Relaxed point defects in Re2Se3S (P-1)

Each is one defect in a periodic cell, named by the atoms that it adds and removes. Nearby atoms may have rearranged, and its site needn't be the most stable one. Unless it was free, the lattice is the bulk crystal's, which may come from another functional.

Se in place of one Re atom (Re15S8Se25, charge -2, atomic moments summing to 0.9 μB), loosely relaxed in r2SCAN+rVV10:
48
Lattice="7.0455 -3.5604 5.6109 8.5376 -2.9452 -5.5891 3.2052 9.2589 5.6095" pbc="T T T"
Se 9.295 -2.533 -3.457
Se 5.821 -0.32 -2.077
Re 11.088 -2.299 -1.586
Re 10.345 0.418 -1.368
Se 8.936 -1.446 -0.644
S 8.547 1.936 -0.639
S 5.16 -2.081 0.63
Se 4.745 1.387 0.56
S 10.012 4.321 0.649
Se 13.438 -5.13 0.664
S 11.935 -2.074 0.674
Se 11.532 1.333 0.675
Re 10.125 -0.525 1.38
Re 8.206 5.834 1.376
Re 11.271 -4.257 1.654
Re 2.49 2.233 1.697
Re 9.352 2.166 1.679
Se 3.163 -0.386 1.808
Se 14.743 0.156 2.025
Se 9.207 -2.882 2.093
Se 7.884 0.217 2.053
Se 16.053 -2.931 2.158
Se 14.099 3.349 2.158
Se 7.294 3.507 2.157
Se 11.505 -0.758 3.447
Se 9.571 5.615 3.443
Se 2.734 5.682 3.459
Se 10.911 2.534 3.577
Se 4.05 2.573 3.579
Se 4.812 -0.703 3.656
Re 16.268 0.529 3.94
Re 9.452 0.576 3.943
Re 7.544 7.006 3.954
Re 10.625 -3.088 4.088
Re 15.481 3.228 4.227
Re 8.667 3.293 4.223
S 8.806 -1.604 4.949
Se 7.278 1.427 4.944
Se 14.085 1.369 4.939
S 6.875 4.84 4.949
Se 5.364 7.913 4.862
S 13.671 4.761 4.958
S 10.243 0.78 6.265
Se 9.842 4.203 6.265
Re 8.449 2.336 6.982
Re 7.661 5.063 7.256
Se 13.021 3.06 7.673
Se 9.199 5.435 9.163

S in place of one Re atom (Re15S9Se24, charge +1), loosely relaxed in r2SCAN+rVV10:
48
Lattice="7.0455 -3.5604 5.6109 8.5376 -2.9452 -5.5891 3.2052 9.2589 5.6095" pbc="T T T"
Se 9.89 -2.73 -3.453
Se 5.797 -0.309 -2.026
Re 10.34 0.519 -1.386
Re 11.084 -2.092 -1.339
Se 8.818 -1.324 -0.775
S 8.519 1.975 -0.639
Se 13.466 -5.125 0.693
S 5.143 -2.135 0.667
Se 4.42 1.041 0.73
Se 11.536 1.357 0.652
S 10.02 4.328 0.656
S 12.104 -2.121 0.783
Re 10.167 -0.609 1.186
S 3.333 -1.025 1.414
Re 8.214 5.846 1.398
Re 11.292 -4.264 1.69
Re 9.365 2.142 1.669
Re 2.536 2.297 1.745
Se 9.217 -2.894 2.023
Se 7.957 0.153 2.039
Se 16.029 -2.94 2.144
Se 14.711 0.124 2.066
Se 14.085 3.287 2.176
Se 7.314 3.482 2.15
Se 11.481 -0.758 3.444
Se 4.485 -0.682 3.45
Se 2.724 5.741 3.429
Se 9.575 5.62 3.467
Se 10.915 2.542 3.566
Se 4.079 2.692 3.624
Re 9.466 0.582 3.94
Re 7.529 6.996 3.945
Re 16.259 0.557 3.955
Re 10.589 -3.05 4.054
Re 8.664 3.282 4.227
Re 15.452 3.277 4.256
Se 7.265 1.406 4.922
S 6.859 4.814 4.948
Se 5.384 7.918 4.883
S 8.805 -1.568 4.965
Se 14.082 1.387 4.975
S 13.652 4.847 5.03
S 10.244 0.826 6.264
Se 9.828 4.195 6.275
Re 8.409 2.346 6.959
Re 7.642 5.024 7.279
Se 13.017 3.055 7.665
Se 9.168 5.47 9.178

S in place of one Re atom (Re15S9Se24, charge +3), loosely relaxed in r2SCAN+rVV10:
48
Lattice="7.0455 -3.5604 5.6109 8.5376 -2.9452 -5.5891 3.2052 9.2589 5.6095" pbc="T T T"
Se 9.903 -2.709 -3.481
Se 5.725 -0.267 -2.082
Re 11.107 -2.094 -1.401
Re 10.37 0.477 -1.352
Se 8.886 -1.326 -0.653
S 8.538 1.946 -0.613
S 5.121 -2.129 0.624
Se 13.462 -5.117 0.66
Se 4.413 1.041 0.688
Se 11.537 1.314 0.704
S 10.026 4.32 0.66
S 12.125 -2.131 0.751
S 3.358 -1.02 1.391
Re 10.253 -0.644 1.448
Re 8.205 5.855 1.37
Re 11.262 -4.275 1.619
Re 9.364 2.133 1.701
Re 2.555 2.31 1.732
Se 9.105 -3.025 1.97
Se 7.966 0.138 2.084
Se 14.715 0.11 2.073
Se 14.083 3.271 2.148
Se 7.314 3.475 2.141
Se 16.041 -2.949 2.187
Se 4.517 -0.673 3.409
Se 9.549 5.653 3.45
Se 2.735 5.73 3.455
Se 11.559 -0.696 3.599
Se 10.921 2.581 3.581
Se 4.114 2.691 3.605
Re 10.486 -2.999 3.931
Re 7.487 7.033 3.916
Re 16.266 0.545 3.961
Re 9.466 0.616 3.977
Re 8.66 3.303 4.226
Re 15.456 3.275 4.224
Se 7.264 1.424 4.942
S 6.844 4.821 4.942
Se 5.372 7.932 4.892
S 8.757 -1.538 4.953
Se 14.081 1.388 4.952
S 13.651 4.842 4.959
S 10.26 0.829 6.289
Se 9.829 4.196 6.274
Re 8.418 2.348 6.981
Re 7.637 5.021 7.274
Se 12.996 3.02 7.632
Se 9.172 5.457 9.171

S in place of one Re atom (Re15S9Se24, charge -1, atomic moments summing to 1.8 μB), loosely relaxed in r2SCAN+rVV10:
48
Lattice="7.0455 -3.5604 5.6109 8.5376 -2.9452 -5.5891 3.2052 9.2589 5.6095" pbc="T T T"
Se 9.824 -2.736 -3.507
Se 5.798 -0.3 -2.055
Re 11.133 -2.162 -1.484
Re 10.362 0.483 -1.346
Se 8.92 -1.367 -0.672
S 8.536 1.966 -0.621
S 5.148 -2.125 0.644
Se 13.44 -5.09 0.664
S 11.994 -2.04 0.748
Se 4.478 1.051 0.73
Se 11.529 1.377 0.694
S 10.01 4.354 0.66
S 3.359 -1.017 1.385
Re 10.138 -0.508 1.376
Re 8.204 5.867 1.389
Re 11.279 -4.232 1.662
Re 9.347 2.195 1.691
Re 2.531 2.303 1.738
Se 9.203 -2.859 2.065
Se 14.721 0.116 2.058
Se 7.894 0.234 2.06
Se 16.039 -2.941 2.188
Se 14.054 3.285 2.167
Se 7.287 3.528 2.153
Se 4.558 -0.705 3.425
Se 11.492 -0.736 3.473
Se 9.565 5.647 3.459
Se 2.732 5.728 3.462
Se 10.901 2.569 3.59
Se 4.095 2.669 3.603
Re 9.454 0.608 3.949
Re 7.516 7.014 3.921
Re 16.258 0.549 3.959
Re 10.599 -3.046 4.059
Re 8.643 3.312 4.23
Re 15.446 3.264 4.23
Se 7.269 1.426 4.946
S 6.839 4.831 4.946
Se 5.376 7.921 4.885
S 8.81 -1.555 4.967
Se 14.081 1.384 4.971
S 13.676 4.843 4.985
S 10.265 0.834 6.265
Se 9.814 4.213 6.274
Re 8.434 2.338 6.986
Re 7.631 5.022 7.275
Se 13.006 3.09 7.644
Se 9.164 5.46 9.172

S in place of one Re atom (Re15S9Se24, charge -3), loosely relaxed in r2SCAN+rVV10:
48
Lattice="7.0455 -3.5604 5.6109 8.5376 -2.9452 -5.5891 3.2052 9.2589 5.6095" pbc="T T T"
Se 9.848 -2.741 -3.492
Se 5.796 -0.312 -2.054
Re 11.187 -2.214 -1.476
Re 10.371 0.458 -1.358
Se 8.976 -1.414 -0.67
S 8.543 1.942 -0.628
Se 13.426 -5.091 0.646
S 5.187 -2.14 0.625
Se 4.497 1.04 0.735
Se 11.527 1.357 0.689
S 10.007 4.338 0.654
S 11.957 -2.041 0.767
S 3.422 -1.015 1.369
Re 10.135 -0.512 1.412
Re 8.205 5.851 1.386
Re 11.272 -4.238 1.667
Re 9.34 2.191 1.689
Re 2.541 2.308 1.739
Se 14.724 0.11 2.042
Se 9.197 -2.869 2.076
Se 7.885 0.229 2.057
Se 16.05 -2.948 2.175
Se 14.039 3.284 2.162
Se 7.276 3.522 2.15
Se 4.548 -0.737 3.406
Se 11.493 -0.743 3.491
Se 9.564 5.64 3.454
Se 2.734 5.716 3.46
Se 4.11 2.649 3.602
Se 10.894 2.563 3.586
Re 7.512 7.002 3.913
Re 16.247 0.535 3.955
Re 9.449 0.603 3.952
Re 10.6 -3.054 4.058
Re 15.427 3.241 4.218
Re 8.637 3.31 4.227
Se 5.327 7.903 4.838
Se 7.266 1.418 4.948
S 6.834 4.827 4.943
S 8.822 -1.56 4.975
Se 14.072 1.355 4.972
S 13.679 4.818 4.986
S 10.26 0.839 6.259
Se 9.814 4.214 6.274
Re 8.44 2.33 6.985
Re 7.633 5.017 7.271
Se 13.003 3.075 7.648
Se 9.154 5.449 9.178

S in place of one Re atom (Re15S9Se24, charge -5), loosely relaxed in r2SCAN+rVV10:
48
Lattice="7.0455 -3.5604 5.6109 8.5376 -2.9452 -5.5891 3.2052 9.2589 5.6095" pbc="T T T"
Se 9.551 -2.9 -3.571
Se 5.735 -0.298 -2.045
Re 11.15 -2.253 -1.724
Re 10.435 0.489 -1.334
Se 8.982 -1.43 -0.709
S 8.603 1.951 -0.679
S 5.129 -2.056 0.604
S 10.026 4.34 0.643
Se 13.464 -5.087 0.689
S 11.884 -2.093 0.662
Se 4.724 1.292 0.666
Se 11.542 1.303 0.76
Re 3.322 -0.609 1.349
Re 10.099 -0.556 1.428
Re 8.215 5.849 1.366
Re 11.233 -4.256 1.651
Re 9.329 2.183 1.662
Se 7.831 0.225 1.995
Se 14.754 0.174 2.041
Se 7.28 3.533 2.129
Se 9.201 -2.892 2.152
Se 15.928 -2.846 2.179
S 2.55 2.492 2.23
Se 14.165 3.445 2.165
Se 4.677 -0.715 3.431
Se 9.565 5.643 3.449
Se 2.786 5.696 3.414
Se 11.446 -0.788 3.499
Se 10.894 2.558 3.532
Re 9.416 0.576 3.908
Re 16.313 0.551 3.931
Re 7.51 6.986 3.915
Se 4.316 2.594 4.011
Re 10.535 -3.103 4.249
Re 8.646 3.321 4.197
Re 15.509 3.262 4.243
S 8.704 -1.546 4.847
Se 14.122 1.371 4.921
S 13.723 4.797 4.94
Se 5.318 7.814 4.921
Se 7.266 1.431 4.96
S 6.85 4.827 4.957
S 10.277 0.959 6.147
Se 9.841 4.245 6.223
Re 8.469 2.368 6.955
Re 7.683 5.069 7.259
Se 12.998 3.041 7.618
Se 9.234 5.466 9.171

S in place of one Re atom (Re15S9Se24, charge +2, atomic moments summing to 1 μB), loosely relaxed in r2SCAN+rVV10:
48
Lattice="7.0455 -3.5604 5.6109 8.5376 -2.9452 -5.5891 3.2052 9.2589 5.6095" pbc="T T T"
Se 9.921 -2.715 -3.462
Se 5.768 -0.302 -2.03
Re 10.338 0.516 -1.38
Re 11.085 -2.093 -1.336
Se 8.818 -1.323 -0.768
S 8.518 1.972 -0.632
Se 13.468 -5.128 0.694
S 5.147 -2.14 0.657
Se 4.439 1.073 0.728
Se 11.538 1.347 0.659
S 10.021 4.321 0.657
S 12.116 -2.131 0.779
Re 10.182 -0.626 1.199
S 3.392 -1.008 1.426
Re 8.21 5.847 1.39
Re 11.283 -4.271 1.677
Re 9.366 2.132 1.678
Re 2.529 2.314 1.739
Se 9.194 -2.922 2.009
Se 7.962 0.136 2.045
Se 14.71 0.126 2.066
Se 7.317 3.478 2.148
Se 16.023 -2.927 2.151
Se 14.097 3.296 2.172
Se 2.723 5.741 3.434
Se 4.506 -0.681 3.455
Se 11.487 -0.749 3.459
Se 9.568 5.63 3.462
Se 10.92 2.551 3.564
Se 4.076 2.696 3.625
Re 9.464 0.594 3.947
Re 7.509 7 3.943
Re 10.544 -3.072 4.041
Re 16.258 0.556 3.957
Re 8.668 3.287 4.226
Re 15.456 3.279 4.254
Se 7.261 1.418 4.922
S 6.858 4.81 4.949
Se 5.362 7.891 4.901
S 8.789 -1.56 4.962
Se 14.079 1.39 4.966
S 13.65 4.844 5.017
S 10.245 0.825 6.261
Se 9.833 4.197 6.274
Re 8.408 2.353 6.96
Re 7.643 5.027 7.28
Se 13.01 3.037 7.657
Se 9.171 5.466 9.181

S in place of one Re atom (Re15S9Se24, charge -2, atomic moments summing to 0.9 μB), loosely relaxed in r2SCAN+rVV10:
48
Lattice="7.0455 -3.5604 5.6109 8.5376 -2.9452 -5.5891 3.2052 9.2589 5.6095" pbc="T T T"
Se 9.861 -2.727 -3.485
Se 5.8 -0.297 -2.055
Re 11.168 -2.199 -1.468
Re 10.362 0.469 -1.361
Se 8.959 -1.396 -0.661
S 8.54 1.956 -0.628
S 5.161 -2.122 0.634
Se 13.432 -5.087 0.659
Se 4.472 1.04 0.732
Se 11.526 1.366 0.687
S 10.01 4.352 0.656
S 11.969 -2.033 0.769
S 3.404 -1.02 1.388
Re 10.132 -0.501 1.401
Re 8.202 5.864 1.387
Re 11.274 -4.231 1.665
Re 9.342 2.2 1.687
Re 2.532 2.317 1.729
Se 14.721 0.122 2.045
Se 9.198 -2.858 2.07
Se 7.883 0.242 2.058
Se 16.046 -2.926 2.172
Se 14.035 3.279 2.173
Se 7.28 3.53 2.15
Se 4.543 -0.721 3.428
Se 11.491 -0.726 3.486
Se 2.73 5.724 3.459
Se 9.565 5.651 3.454
Se 10.895 2.576 3.585
Se 4.097 2.66 3.596
Re 9.448 0.617 3.947
Re 7.517 7.017 3.917
Re 16.25 0.546 3.957
Re 10.6 -3.041 4.057
Re 8.639 3.323 4.227
Re 15.433 3.252 4.229
Se 7.266 1.434 4.949
S 6.835 4.839 4.943
Se 5.377 7.928 4.884
S 8.814 -1.547 4.966
Se 14.075 1.369 4.974
S 13.675 4.827 4.99
S 10.254 0.85 6.256
Se 9.814 4.227 6.271
Re 8.437 2.349 6.985
Re 7.628 5.027 7.273
Se 13.003 3.088 7.646
Se 9.156 5.457 9.175

S in place of one Re atom (Re15S9Se24, charge -4, atomic moments summing to 0.9 μB), loosely relaxed in r2SCAN+rVV10:
48
Lattice="7.0455 -3.5604 5.6109 8.5376 -2.9452 -5.5891 3.2052 9.2589 5.6095" pbc="T T T"
Se 9.571 -2.906 -3.563
Se 5.748 -0.308 -2.054
Re 11.157 -2.251 -1.703
Re 10.434 0.482 -1.325
Se 8.988 -1.428 -0.697
S 8.601 1.952 -0.676
S 5.122 -2.057 0.612
S 10.02 4.341 0.641
Se 13.455 -5.087 0.679
S 11.891 -2.091 0.669
Se 4.705 1.285 0.661
Se 11.545 1.311 0.759
Re 3.31 -0.578 1.343
Re 10.11 -0.553 1.432
Re 8.209 5.85 1.365
Re 11.243 -4.254 1.656
Re 9.332 2.186 1.663
Se 7.843 0.227 1.999
Se 14.749 0.167 2.041
Se 9.205 -2.89 2.145
Se 7.277 3.529 2.126
Se 15.93 -2.853 2.185
S 2.55 2.501 2.241
Se 14.158 3.437 2.15
Se 4.665 -0.714 3.426
Se 9.557 5.641 3.448
Se 2.783 5.699 3.421
Se 11.461 -0.781 3.498
Se 10.893 2.559 3.536
Re 9.424 0.576 3.908
Re 16.309 0.552 3.931
Re 7.506 6.984 3.912
Se 4.313 2.594 4
Re 10.548 -3.106 4.229
Re 8.644 3.318 4.195
Re 15.498 3.261 4.233
S 8.72 -1.551 4.845
Se 14.115 1.371 4.919
S 13.714 4.798 4.943
Se 5.325 7.817 4.914
Se 7.267 1.427 4.958
S 6.849 4.823 4.956
S 10.281 0.961 6.148
Se 9.833 4.243 6.227
Re 8.467 2.362 6.957
Re 7.676 5.066 7.263
Se 12.996 3.045 7.619
Se 9.227 5.467 9.169

Se in place of one S atom (Re32S15Se49, charge +2), relaxed in r2SCAN+rVV10:
96
Lattice="-3.4122 5.7944 11.1993 0.428 -7.0249 11.2007 13.6629 -0.096 0.0211" pbc="T T T"
Re 3.281 -0.508 1.381
Re 10.122 -0.543 1.396
Se 1.035 0.248 2.043
Se 7.877 0.209 2.056
Se 11.479 -0.757 3.473
Se 4.639 -0.723 3.46
Re 2.592 0.628 3.941
Re 9.431 0.593 3.951
S 1.925 -1.537 4.949
Se 7.253 1.432 4.95
Se 0.414 1.482 4.931
S 8.774 -1.575 4.968
Se 11.742 -2.185 6.29
Se 4.9 -2.142 6.267
S 10.221 0.823 6.272
S 3.381 0.865 6.256
Re 10.337 -4.056 6.997
Re 3.495 -4.013 6.974
Re 1.579 2.401 6.978
Re 8.416 2.354 6.995
Re 2.719 -1.298 7.261
Re 9.564 -1.345 7.288
Se 1.248 -3.26 7.633
Se -0.666 3.155 7.636
Se 8.092 -3.301 7.654
Se 0.676 0.052 7.749
Se 6.171 3.108 7.654
Se 7.515 0.004 7.765
Se 4.864 -4.23 9.042
Se 11.693 -4.269 9.075
Se 4.285 -0.904 9.14
Se 9.773 2.14 9.073
Se 2.94 2.193 9.052
Se 11.117 -0.965 9.186
Re 2.826 -2.867 9.508
Re 0.888 3.536 9.532
Re 9.644 -2.921 9.552
Re 7.724 3.49 9.551
Re 2.042 -0.156 9.82
Re 8.872 -0.209 9.843
Se 7.466 -2.079 10.548
Se 0.662 -2.034 10.542
S 0.232 1.368 10.546
Se -1.291 4.376 10.531
S 8.985 -5.089 10.568
S 2.177 -5.027 10.564
S 7.068 1.321 10.567
Se 5.545 4.329 10.55
Se 5.132 -5.676 11.883
Se 11.954 -5.696 11.889
S 10.432 -2.689 11.872
Se 3.773 -2.601 11.883
Se 10.035 0.711 11.889
Se 3.199 0.78 11.87
S 8.514 3.721 11.87
S 1.674 3.764 11.853
Re 8.627 -1.158 12.595
Re 1.797 -1.083 12.591
Re 9.774 -4.857 12.888
Re 2.963 -4.835 12.892
Re 1.015 1.602 12.87
Re 7.859 1.554 12.888
Se -0.46 -0.358 13.239
Se 0.93 -3.454 13.335
Se 6.385 -0.398 13.257
Se -1.04 2.941 13.349
Se 7.725 -3.507 13.366
Se 5.809 2.902 13.366
Se 9.985 -1.374 14.672
Se 3.148 -1.315 14.672
Se 4.506 -4.451 14.793
Se 11.329 -4.475 14.782
Se 9.411 1.934 14.785
Se 2.566 1.982 14.768
Re 1.093 0.025 15.137
Re 7.939 -0.022 15.152
Re 2.257 -3.678 15.429
Re 9.085 -3.722 15.443
Re 0.319 2.729 15.426
Re 7.166 2.688 15.444
S 0.444 -2.148 16.146
Se -1.087 0.857 16.135
S 7.281 -2.191 16.167
Se 5.76 0.817 16.151
Se 3.417 -2.755 17.475
Se 10.248 -2.8 17.488
S 8.728 0.208 17.473
S 1.888 0.252 17.452
Re 8.07 -1.96 18.488
Re 1.235 -1.914 18.468
Se -0.815 -0.566 18.954
Se 6.021 -0.611 18.966
Se 9.623 -1.578 20.385
Se 2.79 -1.533 20.363
Re 0.549 -0.779 21.029
Re 7.378 -0.825 21.044

One Re vacancy (Re31S16Se48, charge -5), relaxed in r2SCAN+rVV10:
95
Lattice="-3.4122 5.7944 11.1993 0.428 -7.0249 11.2007 13.6629 -0.096 0.0211" pbc="T T T"
Re 10.13 -0.552 1.389
Se 7.878 0.219 2.032
Se 1.243 0.203 2.092
Se 4.572 -0.676 3.36
Se 11.502 -0.766 3.455
Re 9.445 0.579 3.93
Re 2.644 0.651 4.012
S 8.787 -1.576 4.948
Se 7.249 1.4 4.931
Se 0.435 1.497 4.943
S 1.925 -1.515 4.95
Se 4.87 -2.122 6.194
Se 11.743 -2.178 6.273
S 10.229 0.821 6.256
S 3.406 0.876 6.321
Re 10.345 -4.06 6.99
Re 3.507 -4.002 6.968
Re 8.433 2.342 6.983
Re 1.61 2.407 7.008
Re 2.724 -1.296 7.275
Re 9.567 -1.34 7.267
Se 1.266 -3.259 7.642
Se 8.088 -3.289 7.619
Se 6.189 3.107 7.637
Se 7.503 0.008 7.734
Se -0.63 3.175 7.709
Se 0.686 0.074 7.755
Se 11.704 -4.29 9.062
Se 4.875 -4.234 9.052
Se 9.797 2.12 9.081
Se 2.957 2.171 9.081
Se 11.109 -0.979 9.176
Se 4.285 -0.931 9.168
Re 2.83 -2.891 9.541
Re 9.653 -2.943 9.522
Re 7.736 3.468 9.541
Re 0.934 3.552 9.597
Re 2.04 -0.162 9.834
Re 8.863 -0.22 9.829
Se 7.453 -2.12 10.526
Se 0.646 -2.047 10.535
Se 5.555 4.305 10.541
Se -1.268 4.459 10.524
S 2.187 -5.063 10.569
S 8.999 -5.098 10.552
S 7.07 1.31 10.56
S 0.231 1.383 10.551
S 10.433 -2.698 11.846
Se 4.968 -5.902 11.927
Se 11.971 -5.706 11.882
S 3.614 -2.651 11.851
Se 3.202 0.733 11.889
Se 10.045 0.724 11.876
S 1.781 3.697 11.885
S 8.516 3.711 11.859
Re 8.636 -1.173 12.574
Re 1.806 -1.136 12.577
Re 9.783 -4.861 12.871
Re 2.973 -4.799 12.913
Re 1.004 1.596 12.852
Re 7.857 1.558 12.882
Se -0.444 -0.379 13.218
Se 6.394 -0.406 13.238
Se 7.713 -3.518 13.332
Se -1.106 2.874 13.285
Se 5.803 2.909 13.342
Se 0.896 -3.482 13.37
Se 9.996 -1.398 14.663
Se 3.16 -1.331 14.659
Se 11.335 -4.486 14.773
Se 4.524 -4.424 14.787
Se 9.42 1.913 14.777
Se 2.534 2.007 14.756
Re 1.101 0.022 15.121
Re 7.947 -0.043 15.137
Re 0.264 2.747 15.34
Re 2.265 -3.664 15.437
Re 9.08 -3.737 15.427
Re 7.167 2.691 15.417
Se 5.765 0.811 16.135
Se -1.066 0.863 16.128
S 7.289 -2.204 16.161
S 0.453 -2.142 16.166
S 1.907 0.268 17.441
Se 10.259 -2.789 17.478
Se 3.442 -2.749 17.486
S 8.729 0.204 17.457
Re 8.075 -1.955 18.488
Re 1.256 -1.91 18.484
Se -0.816 -0.567 18.914
Se 6.026 -0.603 18.95
Se 9.638 -1.602 20.39
Se 2.832 -1.527 20.384
Re 0.587 -0.77 20.953
Re 7.378 -0.833 21.026
